Relaxed structures from a DFT study of Ti at the (20-21)[1-210] symmetric tilt grain boundary in hcp Ru

They can include metastable forms and reference structures, such as a clean host or a free molecule. Learned potentials proposed many of the starting structures, and made any amorphous part.

A periodic cell (Ru131Ti), relaxed in r2SCAN with the first 18 atoms held:
132
Lattice="8.1123 0 0 -4.0562 8.8405 0 0 0 25.0707" pbc="T T T"
Ru 1.352 1.648 0
Ru 4.056 1.648 0
Ru 6.76 1.648 0
Ru -1.352 8.221 0
Ru 1.352 8.221 0
Ru 4.056 8.221 0
Ru -1.352 4.112 1.175
Ru 1.352 4.112 1.175
Ru 4.056 4.112 1.175
Ru -2.704 6.351 1.331
Ru 0 6.351 1.331
Ru 2.704 6.351 1.331
Ru -2.704 6.351 23.74
Ru 0 6.351 23.74
Ru 2.704 6.351 23.74
Ru -1.352 4.112 23.895
Ru 1.352 4.112 23.895
Ru 4.056 4.112 23.895
Ru 1.349 0.003 2.204
Ru 4.055 0.002 2.205
Ru 6.756 0.002 2.206
Ru -0.002 2.245 2.363
Ru 2.705 2.246 2.362
Ru 5.408 2.249 2.377
Ru -0.002 4.713 3.387
Ru 2.703 4.712 3.386
Ru 5.407 4.711 3.386
Ru -1.353 6.993 3.517
Ru 1.351 6.989 3.522
Ru 4.057 6.992 3.518
Ru -0.002 0.611 4.479
Ru 2.7 0.612 4.479
Ru 5.405 0.604 4.482
Ru 1.352 2.862 4.66
Ru 4.058 2.86 4.657
Ru 6.758 2.86 4.657
Ru 1.347 5.346 5.625
Ru -1.359 5.351 5.617
Ru 4.054 5.351 5.617
Ru -2.704 7.607 5.805
Ru 0.004 7.612 5.795
Ru 2.701 7.612 5.795
Ru 1.348 1.231 6.731
Ru 4.052 1.219 6.733
Ru 6.756 1.218 6.734
Ru 0.001 3.48 6.899
Ru 2.703 3.479 6.898
Ru 5.408 3.474 6.926
Ru -2.708 5.98 7.873
Ru -0.002 5.982 7.873
Ru 2.699 5.982 7.874
Ru -1.357 8.219 8.054
Ru 1.351 8.2 8.069
Ru 4.059 8.219 8.054
Ru -0.013 1.811 9.017
Ru 2.71 1.811 9.017
Ru 5.405 1.837 9.021
Ru -1.371 4.118 9.149
Ti 1.351 4.096 9.123
Ru 4.072 4.118 9.15
Ru -1.35 6.577 10.17
Ru 1.348 6.606 10.179
Ru 4.047 6.577 10.17
Ru 1.35 0.003 10.331
Ru -0.008 8.829 10.345
Ru 2.71 8.829 10.344
Ru 1.346 2.489 11.207
Ru 4.043 2.487 11.203
Ru 6.761 2.487 11.203
Ru 0.007 4.715 11.362
Ru 2.692 4.716 11.361
Ru 5.405 4.729 11.367
Ru -0.001 0.611 12.543
Ru 2.702 0.611 12.543
Ru 5.406 0.623 12.539
Ru -2.709 7.182 12.541
Ru -0.007 7.2 12.541
Ru 2.702 7.2 12.541
Ru -0.005 4.732 13.716
Ru 2.707 4.731 13.715
Ru 5.407 4.729 13.722
Ru 1.348 2.487 13.867
Ru 4.049 2.488 13.867
Ru 6.76 2.488 13.867
Ru 4.056 -0.001 14.746
Ru -2.705 8.838 14.743
Ru 2.703 8.839 14.746
Ru -1.355 6.596 14.91
Ru 1.351 6.598 14.903
Ru 4.056 6.596 14.909
Ru -1.355 4.125 15.93
Ru 1.351 4.132 15.907
Ru 4.056 4.126 15.93
Ru -0.002 1.847 16.058
Ru 2.702 1.847 16.059
Ru 5.406 1.848 16.054
Ru -1.354 8.228 17.023
Ru 1.351 8.229 17.02
Ru 4.055 8.228 17.022
Ru -2.707 5.978 17.199
Ru -0.001 5.976 17.197
Ru 2.7 5.976 17.198
Ru 0.002 3.488 18.156
Ru 2.704 3.488 18.156
Ru 5.409 3.489 18.154
Ru 1.349 1.23 18.342
Ru 4.053 1.229 18.342
Ru 6.758 1.229 18.342
Ru -2.704 7.612 19.269
Ru 0.001 7.611 19.268
Ru 2.704 7.611 19.269
Ru -1.355 5.352 19.455
Ru 1.35 5.351 19.455
Ru 4.053 5.352 19.455
Ru 1.352 2.863 20.412
Ru 4.056 2.863 20.411
Ru 6.761 2.863 20.411
Ru -0.002 0.613 20.59
Ru 2.703 0.613 20.59
Ru 5.407 0.613 20.59
Ru -1.353 6.993 21.553
Ru 1.351 6.994 21.553
Ru 4.055 6.993 21.552
Ru -0.001 4.713 21.683
Ru 2.703 4.713 21.683
Ru 5.407 4.713 21.683
Ru -0.001 2.247 22.705
Ru 2.703 2.247 22.704
Ru 5.407 2.247 22.704
Ru 1.35 0.003 22.866
Ru 4.054 0.003 22.866
Ru 6.758 0.003 22.866

A slab (Ru131Ti), relaxed in r2SCAN with the first 18 atoms held:
132
Lattice="8.1123 0 0 -4.0562 8.8405 0 0 0 36.81" pbc="T T F"
Ru -2.703 6.355 17.641
Ru 0.001 6.355 17.641
Ru 2.705 6.355 17.641
Ru -1.351 4.115 17.792
Ru 1.353 4.115 17.792
Ru 4.057 4.115 17.792
Ru 1.353 1.653 18.969
Ru 4.057 1.653 18.969
Ru 6.761 1.653 18.969
Ru -1.351 8.226 18.97
Ru 1.353 8.226 18.97
Ru 4.057 8.226 18.97
Ru -1.351 4.113 20.148
Ru 1.353 4.113 20.148
Ru 4.057 4.113 20.148
Ru -2.703 6.352 20.296
Ru 0.001 6.352 20.296
Ru 2.705 6.352 20.296
Ru 0 0.603 6.51
Ru 2.689 0.614 6.51
Ru 5.423 0.613 6.511
Ti 0.011 7.091 6.57
Ru -2.699 7.223 6.688
Ru 2.703 7.224 6.687
Ru 0 4.707 7.586
Ru 2.685 4.73 7.555
Ru 5.427 4.728 7.556
Ru 1.357 2.49 7.716
Ru 4.058 2.476 7.722
Ru 6.761 2.49 7.715
Ru -2.695 8.821 8.638
Ru 0 8.816 8.619
Ru 2.697 8.821 8.638
Ru 4.055 6.569 8.843
Ru -1.363 6.589 8.856
Ru 1.361 6.59 8.857
Ru -1.357 4.121 9.766
Ru 1.358 4.121 9.767
Ru 4.056 4.122 9.766
Ru 0 1.855 9.944
Ru 2.703 1.873 9.946
Ru 5.41 1.873 9.947
Ru -1.35 8.228 10.926
Ru 1.351 8.227 10.927
Ru 4.057 8.228 10.928
Ru -2.704 5.965 11.105
Ru 0.001 5.961 11.1
Ru 2.706 5.965 11.106
Ru 2.705 3.492 12.048
Ru 5.411 3.491 12.049
Ru 0.001 3.49 12.052
Ru 1.351 1.237 12.227
Ru 4.055 1.237 12.228
Ru 6.759 1.237 12.227
Ru -2.703 7.615 13.176
Ru 0.001 7.614 13.176
Ru 2.705 7.615 13.177
Ru -1.356 5.353 13.36
Ru 1.352 5.353 13.36
Ru 4.054 5.355 13.351
Ru 1.353 2.867 14.299
Ru 4.057 2.87 14.298
Ru 6.761 2.867 14.298
Ru 0 0.616 14.487
Ru 2.705 0.616 14.487
Ru 5.408 0.617 14.487
Ru 4.056 6.997 15.447
Ru -1.352 6.998 15.451
Ru 1.352 6.999 15.451
Ru 0.001 4.715 15.584
Ru 2.702 4.715 15.584
Ru 5.412 4.715 15.584
Ru 0 2.25 16.599
Ru 2.705 2.251 16.599
Ru 5.408 2.251 16.599
Ru 1.351 0.008 16.763
Ru 4.055 0.008 16.763
Ru 6.76 0.008 16.763
Ru 1.351 0.005 21.171
Ru 4.055 0.005 21.171
Ru 6.759 0.005 21.171
Ru 0 2.25 21.343
Ru 2.704 2.25 21.343
Ru 5.408 2.25 21.343
Ru 0.001 4.718 22.356
Ru 2.705 4.718 22.356
Ru 5.409 4.718 22.356
Ru -1.352 6.998 22.491
Ru 1.352 6.998 22.491
Ru 4.056 6.998 22.491
Ru 0 0.612 23.451
Ru 2.704 0.612 23.451
Ru 5.408 0.612 23.451
Ru 1.353 2.865 23.625
Ru 4.057 2.864 23.626
Ru 6.762 2.865 23.625
Ru -1.353 5.351 24.586
Ru 1.351 5.351 24.586
Ru 4.055 5.351 24.586
Ru -2.703 7.605 24.767
Ru 0.001 7.605 24.767
Ru 2.705 7.605 24.767
Ru 1.352 1.231 25.695
Ru 4.056 1.231 25.695
Ru 6.76 1.231 25.695
Ru 0 3.496 25.88
Ru 2.705 3.496 25.88
Ru 5.409 3.496 25.88
Ru -2.704 5.972 26.866
Ru 0 5.972 26.866
Ru 2.704 5.972 26.866
Ru -1.351 8.244 27.045
Ru 1.353 8.244 27.045
Ru 4.057 8.244 27.045
Ru -0.001 1.856 27.967
Ru 2.703 1.856 27.967
Ru 5.407 1.856 27.967
Ru -1.352 4.096 28.168
Ru 1.352 4.096 28.168
Ru 4.056 4.096 28.168
Ru -1.348 6.604 29.09
Ru 1.356 6.604 29.09
Ru 4.06 6.604 29.09
Ru -2.702 8.826 29.238
Ru 0.003 8.826 29.238
Ru 2.707 8.826 29.238
Ru 1.351 2.491 30.112
Ru 4.055 2.491 30.112
Ru 6.759 2.491 30.112
Ru 0.001 4.704 30.304
Ru 2.705 4.704 30.304
Ru 5.409 4.704 30.304

A slab (Ru131Ti), relaxed in r2SCAN with the first 18 atoms held:
132
Lattice="8.1123 0 0 -4.0562 8.8405 0 0 0 36.81" pbc="T T F"
Ru -2.703 6.355 17.641
Ru 0.001 6.355 17.641
Ru 2.705 6.355 17.641
Ru -1.351 4.115 17.792
Ru 1.353 4.115 17.792
Ru 4.057 4.115 17.792
Ru 1.353 1.653 18.969
Ru 4.057 1.653 18.969
Ru 6.761 1.653 18.969
Ru -1.351 8.226 18.97
Ru 1.353 8.226 18.97
Ru 4.057 8.226 18.97
Ru -1.351 4.113 20.148
Ru 1.353 4.113 20.148
Ru 4.057 4.113 20.148
Ru -2.703 6.352 20.296
Ru 0.001 6.352 20.296
Ru 2.705 6.352 20.296
Ru 0.001 0.595 6.502
Ru 2.705 0.595 6.502
Ru 5.409 0.595 6.502
Ru -2.706 7.222 6.694
Ru -0.001 7.222 6.694
Ru 2.703 7.222 6.694
Ru 0.003 4.713 7.568
Ru 2.707 4.713 7.568
Ru 5.411 4.713 7.568
Ru 1.356 2.492 7.721
Ru 4.06 2.492 7.722
Ru 6.764 2.492 7.722
Ru -2.704 8.824 8.64
Ru 0 8.824 8.64
Ru 2.704 8.824 8.64
Ru -1.353 6.583 8.838
Ru 1.351 6.583 8.838
Ru 4.055 6.583 8.838
Ru -1.351 4.134 9.763
Ru 1.353 4.134 9.763
Ru 4.057 4.134 9.763
Ru 0 1.865 9.946
Ru 2.704 1.865 9.946
Ru 5.408 1.864 9.946
Ru -1.351 8.226 10.924
Ru 1.353 8.226 10.924
Ru 4.057 8.226 10.924
Ru -2.704 5.96 11.106
Ru 0 5.96 11.106
Ru 2.704 5.96 11.106
Ru 0.002 3.489 12.049
Ru 2.706 3.488 12.049
Ru 5.41 3.488 12.049
Ru 1.351 1.234 12.228
Ru 4.055 1.234 12.228
Ru 6.76 1.234 12.228
Ru -2.703 7.612 13.176
Ru 0.001 7.613 13.176
Ru 2.705 7.612 13.176
Ru -1.354 5.351 13.356
Ru 1.35 5.351 13.356
Ru 4.054 5.351 13.356
Ru 1.353 2.866 14.298
Ru 4.057 2.866 14.298
Ru 6.761 2.866 14.298
Ru 0 0.616 14.487
Ru 2.704 0.616 14.487
Ru 5.408 0.616 14.487
Ru -1.352 6.997 15.449
Ru 1.352 6.997 15.449
Ru 4.056 6.998 15.449
Ru 0.001 4.714 15.583
Ru 2.705 4.714 15.584
Ru 5.409 4.714 15.584
Ru 0 2.251 16.598
Ru 2.705 2.251 16.598
Ru 5.409 2.251 16.598
Ru 1.351 0.007 16.763
Ru 4.055 0.007 16.763
Ru 6.759 0.007 16.763
Ru 1.351 0.005 21.171
Ru 4.055 0.005 21.17
Ru 6.76 0.005 21.172
Ru 2.704 2.249 21.34
Ru 5.408 2.249 21.34
Ru 0 2.25 21.342
Ru 0.001 4.717 22.356
Ru 2.705 4.719 22.358
Ru 5.409 4.72 22.358
Ru -1.352 6.997 22.491
Ru 1.353 6.997 22.491
Ru 4.056 6.997 22.491
Ru -0.001 0.612 23.449
Ru 2.705 0.613 23.453
Ru 5.406 0.612 23.453
Ru 1.355 2.864 23.621
Ru 4.057 2.868 23.637
Ru 6.761 2.864 23.622
Ru -1.356 5.352 24.584
Ru 1.353 5.351 24.583
Ru 4.055 5.352 24.587
Ru -2.704 7.607 24.769
Ru 0.001 7.604 24.769
Ru 2.706 7.606 24.769
Ru 1.349 1.234 25.692
Ru 4.055 1.226 25.704
Ru 6.762 1.234 25.692
Ru 0 3.5 25.882
Ru 2.706 3.494 25.878
Ru 5.408 3.493 25.877
Ru -2.702 5.969 26.871
Ru -0.001 5.973 26.881
Ru 2.7 5.969 26.871
Ru -1.351 8.244 27.032
Ru 1.352 8.243 27.033
Ru 4.057 8.255 27.044
Ru 2.701 1.844 27.968
Ru 5.41 1.843 27.968
Ru -0.001 1.868 27.961
Ru -1.331 4.086 28.153
Ru 1.332 4.087 28.152
Ru 4.057 4.076 28.171
Ru -1.351 6.598 29.087
Ru 1.351 6.598 29.089
Ru 4.056 6.611 29.09
Ru -2.704 8.821 29.243
Ru 0 8.816 29.241
Ru 2.705 8.82 29.241
Ru 1.292 2.504 30.136
Ru 4.056 2.455 30.124
Ru 6.818 2.501 30.135
Ru 2.769 4.671 30.301
Ru 5.344 4.675 30.303
Ti 0 4.774 30.355

A slab (Ru131Ti), relaxed in r2SCAN with the first 18 atoms held:
132
Lattice="8.1123 0 0 -4.0562 8.8405 0 0 0 36.81" pbc="T T F"
Ru -2.703 6.355 17.641
Ru 0.001 6.355 17.641
Ru 2.705 6.355 17.641
Ru -1.351 4.115 17.792
Ru 1.353 4.115 17.792
Ru 4.057 4.115 17.792
Ru 1.353 1.653 18.969
Ru 4.057 1.653 18.969
Ru 6.761 1.653 18.969
Ru -1.351 8.226 18.97
Ru 1.353 8.226 18.97
Ru 4.057 8.226 18.97
Ru -1.351 4.113 20.148
Ru 1.353 4.113 20.148
Ru 4.057 4.113 20.148
Ru -2.703 6.352 20.296
Ru 0.001 6.352 20.296
Ru 2.705 6.352 20.296
Ru 0.001 0.587 6.503
Ru 2.706 0.587 6.503
Ru 5.41 0.587 6.503
Ru -2.705 7.215 6.695
Ru -0.001 7.215 6.695
Ru 2.703 7.215 6.695
Ru 0.003 4.706 7.569
Ru 2.707 4.705 7.569
Ru 5.411 4.706 7.569
Ru 1.356 2.484 7.722
Ru 4.06 2.484 7.722
Ru 6.765 2.484 7.722
Ru -2.703 8.817 8.64
Ru 0.001 8.817 8.64
Ru 2.705 8.817 8.64
Ru -1.353 6.576 8.839
Ru 1.351 6.576 8.839
Ru 4.056 6.576 8.839
Ru -1.351 4.127 9.764
Ru 1.353 4.127 9.764
Ru 4.058 4.127 9.764
Ru 0.001 1.858 9.947
Ru 2.705 1.858 9.947
Ru 5.409 1.858 9.947
Ru -1.351 8.22 10.925
Ru 1.354 8.22 10.925
Ru 4.058 8.22 10.925
Ru -2.703 5.954 11.106
Ru 0.001 5.954 11.106
Ru 2.705 5.954 11.106
Ru 0.002 3.483 12.049
Ru 2.706 3.483 12.049
Ru 5.41 3.483 12.049
Ru 1.352 1.229 12.228
Ru 4.056 1.229 12.228
Ru 6.76 1.229 12.228
Ru -2.703 7.608 13.177
Ru 0.002 7.608 13.177
Ru 2.706 7.608 13.177
Ru -1.354 5.347 13.356
Ru 1.351 5.347 13.357
Ru 4.055 5.347 13.356
Ru 1.354 2.862 14.298
Ru 4.058 2.862 14.298
Ru 6.762 2.862 14.298
Ru 0 0.612 14.487
Ru 2.704 0.612 14.487
Ru 5.409 0.612 14.487
Ru -1.352 6.994 15.449
Ru 1.352 6.995 15.449
Ru 4.056 6.994 15.449
Ru 0.001 4.711 15.584
Ru 2.705 4.711 15.584
Ru 5.409 4.711 15.584
Ru 0 2.249 16.599
Ru 2.705 2.249 16.599
Ru 5.409 2.249 16.599
Ru 1.351 0.006 16.763
Ru 4.055 0.006 16.762
Ru 6.759 0.006 16.762
Ru 1.351 0.005 21.171
Ru 4.057 0.005 21.172
Ru 6.758 0.005 21.172
Ru -0.001 2.249 21.34
Ru 2.705 2.249 21.34
Ru 5.408 2.251 21.349
Ru 0 4.719 22.357
Ru 2.704 4.718 22.357
Ru 5.409 4.716 22.355
Ru -1.352 6.998 22.489
Ru 1.352 6.994 22.492
Ru 4.056 6.997 22.489
Ru 2.702 0.613 23.45
Ru 0.001 0.613 23.45
Ru 5.407 0.607 23.451
Ru 1.352 2.865 23.627
Ru 4.057 2.865 23.63
Ru 6.761 2.865 23.629
Ru 1.35 5.345 24.594
Ru -1.355 5.351 24.586
Ru 4.056 5.352 24.587
Ru -2.703 7.606 24.766
Ru 0.002 7.609 24.761
Ru 2.704 7.609 24.761
Ru 1.351 1.24 25.696
Ru 4.059 1.222 25.698
Ru 6.756 1.222 25.698
Ru -0.002 3.489 25.872
Ru 2.706 3.491 25.873
Ru 5.408 3.486 25.886
Ru -2.705 5.981 26.862
Ru -0.007 5.98 26.866
Ru 2.709 5.981 26.867
Ru -1.355 8.236 27.041
Ru 4.059 8.236 27.04
Ru 1.352 8.211 27.052
Ru -0.006 1.832 27.974
Ru 2.707 1.832 27.974
Ru 5.407 1.834 27.961
Ru -1.373 4.086 28.183
Ti 1.351 4.078 28.223
Ru 4.075 4.087 28.182
Ru -1.353 6.593 29.084
Ru 1.355 6.587 29.108
Ru 4.063 6.593 29.084
Ru -2.703 8.838 29.244
Ru 0.002 8.81 29.244
Ru 2.703 8.81 29.244
Ru 1.35 2.469 30.131
Ru 4.056 2.48 30.109
Ru 6.756 2.479 30.11
Ru -0.014 4.697 30.316
Ru 2.717 4.699 30.315
Ru 5.407 4.703 30.312
